Relaxed structures from a DFT study of a free-standing (001) film of 13 cation layers cut from rutile (P42/mnm) GeO2; bare

They can include metastable forms, forms that only their symmetry keeps from distorting, and reference structures, such as a clean host or a free molecule. Many lattices were held, and may come from another functional. Learned potentials proposed many of the starting structures, and made any amorphous part.

A film (13 Ge and 26 O atoms), relaxed in r2SCAN+rVV10:
39
Lattice="4.4042 0 0 0 4.4042 0 0 0 31.6" pbc="T T F"
O 1.25 1.25 7.01
O 3.18 3.181 7.01
Ge 0.012 0.013 7.374
Ge 2.214 2.215 8.433
O 3.527 0.905 8.656
O 0.904 3.527 8.656
O 1.354 1.355 10.006
O 3.075 3.076 10.006
Ge 0.012 0.013 10.116
Ge 2.214 2.215 11.439
O 3.558 0.873 11.504
O 0.872 3.558 11.504
Ge 0.011 0.012 12.943
O 1.359 1.36 12.911
O 3.069 3.07 12.911
O 3.56 0.87 14.366
Ge 2.214 2.214 14.352
O 0.869 3.56 14.366
Ge 0.011 0.012 15.8
O 1.359 1.359 15.8
O 3.069 3.07 15.8
O 3.56 0.87 17.234
Ge 2.213 2.214 17.249
O 0.869 3.56 17.234
Ge 0.011 0.012 18.657
O 1.359 1.359 18.69
O 3.069 3.07 18.689
O 3.557 0.872 20.096
O 0.871 3.557 20.096
Ge 2.214 2.214 20.161
Ge 0.011 0.012 21.484
O 1.354 1.354 21.594
O 3.074 3.075 21.594
O 3.526 0.904 22.944
O 0.903 3.526 22.944
Ge 2.213 2.214 23.167
Ge 0.011 0.012 24.226
O 1.249 1.249 24.59
O 3.179 3.18 24.59
